Relaxed structures from a DFT study of these cases:
- Ta in place of one Si atom in the top plane of the Si-terminated C54-TiSi2(111) surface; axes a < b < c
- Ta in place of one Si atom 0.6 Å below the Si-terminated C54-TiSi2(111) surface; axes a < b < c
- Ta in place of one Si atom 3.1 Å below the Si-terminated C54-TiSi2(111) surface; axes a < b < c
- Ta in place of one Si atom 4.4 Å below the Si-terminated C54-TiSi2(111) surface; axes a < b < c

They can include metastable forms, forms that only their symmetry keeps from distorting, and reference structures, such as a clean host or a free molecule. Many lattices were held, and may come from another functional. Learned potentials proposed many of the starting structures, and made any amorphous part.

A slab (35 Si, 1 Ta and 18 Ti atoms), relaxed in rev-vdW-DF2 with the first 15 atoms held:
54
Lattice="7.6399 0 0 -3.5942 8.9087 0 0 0 24.4" pbc="T T F"
Si 1.923 2.756 5.5
Si -1.822 5.725 5.5
Si 2.073 8.695 5.5
Si 4.988 2.775 6.434
Si 1.243 5.744 6.434
Si -2.502 8.714 6.434
Ti 3.425 0.784 6.756
Ti -0.319 3.754 6.756
Ti 3.576 6.724 6.756
Ti 6.49 0.804 7.689
Ti 2.746 3.773 7.689
Ti -0.999 6.743 7.689
Si 1.183 1.783 8.011
Si 5.079 4.752 8.011
Si 1.334 7.722 8.011
Si 4.262 1.827 8.926
Si 0.513 4.799 8.924
Si 4.408 7.768 8.93
Si -1.106 2.86 9.215
Si 2.79 5.825 9.211
Si -0.955 8.8 9.214
Si 1.951 2.854 10.143
Si -1.801 5.829 10.145
Si 2.098 8.799 10.137
Ti 0.39 0.872 10.5
Ti 4.28 3.831 10.504
Ti 0.542 6.801 10.502
Ti 3.439 0.907 11.427
Ti -0.306 3.881 11.422
Ti 3.584 6.843 11.413
Si 5.788 1.842 11.724
Si 2.04 4.807 11.723
Si -1.711 7.792 11.737
Si 1.236 1.933 12.696
Si 5.116 4.871 12.693
Si 1.39 7.867 12.689
Si 3.515 2.901 13.033
Si -0.252 5.894 13
Si 3.664 8.886 12.983
Si -1.054 2.969 13.747
Si 2.816 5.936 13.739
Si 2.707 0.005 13.766
Ti -2.464 6.905 14.299
Ti 5.053 0.966 14.373
Ti 1.287 3.961 14.374
Ti 0.516 1.05 15.141
Ti 4.395 3.997 15.125
Ti 0.665 7.011 15.115
Si 3.002 8.073 15.546
Si -0.973 5.202 15.586
Si 2.877 2.052 15.676
Si -1.045 2.839 16.113
Si 2.813 5.719 16.103
Ta -1.218 8.531 16.19

A slab (35 Si, 1 Ta and 18 Ti atoms), relaxed in rev-vdW-DF2 with the first 15 atoms held:
54
Lattice="7.6399 0 0 -3.5942 8.9087 0 0 0 24.4" pbc="T T F"
Si 1.923 2.756 5.5
Si -1.822 5.725 5.5
Si 2.073 8.695 5.5
Si 4.988 2.775 6.434
Si 1.243 5.744 6.434
Si -2.502 8.714 6.434
Ti 3.425 0.784 6.756
Ti -0.319 3.754 6.756
Ti 3.576 6.724 6.756
Ti 6.49 0.804 7.689
Ti 2.746 3.773 7.689
Ti -0.999 6.743 7.689
Si 1.183 1.783 8.011
Si 5.079 4.752 8.011
Si 1.334 7.722 8.011
Si 4.262 1.826 8.928
Si 0.519 4.8 8.929
Si 4.406 7.766 8.929
Si -1.1 2.858 9.204
Si 2.792 5.834 9.206
Si -0.953 8.798 9.217
Si 1.942 2.85 10.143
Si -1.793 5.825 10.142
Si 2.089 8.804 10.136
Ti 0.382 0.849 10.52
Ti 4.281 3.845 10.496
Ti 0.545 6.798 10.528
Ti 3.457 0.881 11.44
Ti -0.303 3.888 11.396
Ti 3.579 6.845 11.409
Si 5.81 1.861 11.726
Si 2.035 4.824 11.734
Si -1.716 7.765 11.722
Si 1.236 1.915 12.693
Si 5.109 4.887 12.698
Si 1.372 7.826 12.779
Si 3.487 2.97 12.93
Si -0.244 5.867 13.005
Si 3.666 8.886 13.003
Si -1.013 2.995 13.811
Si 2.834 5.928 13.808
Si -0.971 8.879 13.755
Ti 4.92 1.085 14.182
Ti 1.323 3.909 14.321
Ti -2.49 6.88 14.412
Ti 0.54 1.056 15.135
Ti 4.377 3.916 15.116
Ti 0.605 6.8 15.174
Ta 2.76 8.173 15.435
Si 2.802 2.051 15.528
Si -0.919 4.806 15.505
Si 6.213 2.301 16.134
Si -0.918 8.61 16.123
Si 2.874 5.669 16.156

A slab (35 Si, 1 Ta and 18 Ti atoms), relaxed in rev-vdW-DF2 with the first 15 atoms held:
54
Lattice="7.6399 0 0 -3.5942 8.9087 0 0 0 24.4" pbc="T T F"
Si 1.923 2.756 5.5
Si -1.822 5.725 5.5
Si 2.073 8.695 5.5
Si 4.988 2.775 6.434
Si 1.243 5.744 6.434
Si -2.502 8.714 6.434
Ti 3.425 0.784 6.756
Ti -0.319 3.754 6.756
Ti 3.576 6.724 6.756
Ti 6.49 0.804 7.689
Ti 2.746 3.773 7.689
Ti -0.999 6.743 7.689
Si 1.183 1.783 8.011
Si 5.079 4.752 8.011
Si 1.334 7.722 8.011
Si 4.257 1.833 8.926
Si 0.508 4.784 8.928
Si 4.414 7.771 8.928
Si -1.101 2.847 9.234
Si 2.774 5.813 9.181
Si -0.949 8.799 9.224
Si -1.808 5.826 10.138
Si 1.966 2.88 10.151
Si 2.12 8.783 10.19
Ti 0.427 0.897 10.524
Ti 4.304 3.826 10.527
Ti 0.518 6.801 10.504
Ti 3.575 6.8 11.341
Ti 3.434 0.929 11.429
Ti -0.304 3.899 11.434
Si -1.734 7.767 11.727
Si 5.824 1.791 11.773
Si 2.043 4.829 11.762
Si 1.352 7.895 12.65
Si 1.309 2.037 12.738
Si 5.185 4.892 12.711
Si 3.574 2.963 13.017
Si -0.209 5.942 13.008
Ta 3.8 8.824 13.12
Si 2.933 6.056 13.725
Si 2.604 0.029 13.789
Si -0.906 2.839 13.791
Ti 5.016 0.956 14.399
Ti 1.368 4.066 14.4
Ti -2.377 6.877 14.495
Ti 4.47 4.08 15.135
Ti 0.716 7.062 15.134
Ti 0.603 1.156 15.339
Si 2.904 2.199 15.503
Si -0.822 5.157 15.566
Si 3.05 8.175 15.64
Si 2.872 5.802 16.09
Si -1.092 2.851 16.165
Si -0.826 8.78 16.166

A slab (35 Si, 1 Ta and 18 Ti atoms), relaxed in rev-vdW-DF2 with the first 15 atoms held:
54
Lattice="7.6399 0 0 -3.5942 8.9087 0 0 0 24.4" pbc="T T F"
Si 1.923 2.756 5.5
Si -1.822 5.725 5.5
Si 2.073 8.695 5.5
Si 4.988 2.775 6.434
Si 1.243 5.744 6.434
Si -2.502 8.714 6.434
Ti 3.425 0.784 6.756
Ti -0.319 3.754 6.756
Ti 3.576 6.724 6.756
Ti 6.49 0.804 7.689
Ti 2.746 3.773 7.689
Ti -0.999 6.743 7.689
Si 1.183 1.783 8.011
Si 5.079 4.752 8.011
Si 1.334 7.722 8.011
Si 4.236 1.819 8.919
Si 4.399 7.767 8.929
Si 0.525 4.791 8.989
Si -1.129 2.836 9.203
Si -0.966 8.799 9.212
Si 2.823 5.83 9.266
Si 1.924 2.829 10.145
Si -1.826 5.852 10.138
Si 2.095 8.833 10.131
Ti 0.382 0.845 10.521
Ti 4.287 3.813 10.492
Ti 0.493 6.88 10.474
Ti 3.434 0.919 11.426
Ti -0.412 3.831 11.414
Ti 3.666 6.948 11.439
Ta 1.956 4.938 11.726
Si 5.752 1.819 11.771
Si -1.658 7.797 11.786
Si 1.234 2.022 12.672
Si 5.086 4.941 12.703
Si 1.422 7.831 12.687
Si 7.279 0.006 13.038
Si 3.507 2.994 12.993
Si -0.231 5.885 12.988
Si 2.711 0.063 13.768
Si -1.044 2.971 13.786
Si 2.965 5.988 13.848
Ti 5.041 0.975 14.38
Ti 1.302 4 14.427
Ti -2.384 6.971 14.388
Ti 0.516 1.074 15.153
Ti 4.402 4.028 15.184
Ti 0.656 7.008 15.152
Si 2.823 2.14 15.507
Si -0.917 5.087 15.495
Si 2.99 8.054 15.504
Si 6.505 2.74 16.147
Si -0.945 8.712 16.123
Si 2.751 5.708 16.187

A slab (35 Si, 1 Ta and 18 Ti atoms), relaxed in rev-vdW-DF2 with the first 15 atoms held:
54
Lattice="7.6399 0 0 -3.5942 8.9087 0 0 0 24.4" pbc="T T F"
Si 1.923 2.756 5.5
Si -1.822 5.725 5.5
Si 2.073 8.695 5.5
Si 4.988 2.775 6.434
Si 1.243 5.744 6.434
Si -2.502 8.714 6.434
Ti 3.425 0.784 6.756
Ti -0.319 3.754 6.756
Ti 3.576 6.724 6.756
Ti 6.49 0.804 7.689
Ti 2.746 3.773 7.689
Ti -0.999 6.743 7.689
Si 1.183 1.783 8.011
Si 5.079 4.752 8.011
Si 1.334 7.722 8.011
Si 4.232 1.815 8.913
Si 0.525 4.818 8.946
Si 4.381 7.75 8.944
Si -1.098 2.845 9.212
Si -0.96 8.783 9.228
Si 2.784 5.765 9.349
Si 1.913 2.868 10.076
Si -1.796 5.873 10.141
Si 2.084 8.809 10.151
Ti 0.377 0.845 10.541
Ti 4.359 3.805 10.482
Ti 0.554 6.808 10.542
Ti 3.389 0.993 11.421
Ti -0.402 3.898 11.421
Ti 3.62 6.943 11.466
Si 5.784 1.823 11.777
Si -1.656 7.791 11.797
Ta 2.217 4.578 12.012
Si 1.195 2.055 12.735
Si 5.08 5.004 12.726
Si 1.376 7.899 12.727
Si -0.131 5.912 13.011
Si 7.255 0.012 13.07
Si 3.652 2.793 13.178
Si 2.685 0.121 13.773
Si -1.109 3.047 13.802
Si 2.915 6.119 13.927
Ti 5.039 1.006 14.441
Ti -2.396 7.039 14.453
Ti 1.256 4.023 14.587
Ti 0.497 1.135 15.164
Ti 4.351 4.12 15.186
Ti 0.641 7.051 15.202
Si -0.956 5.152 15.533
Si 2.981 8.112 15.581
Si 2.818 2.215 15.67
Si -0.929 8.794 16.133
Si 6.491 2.822 16.166
Si 2.755 5.787 16.274
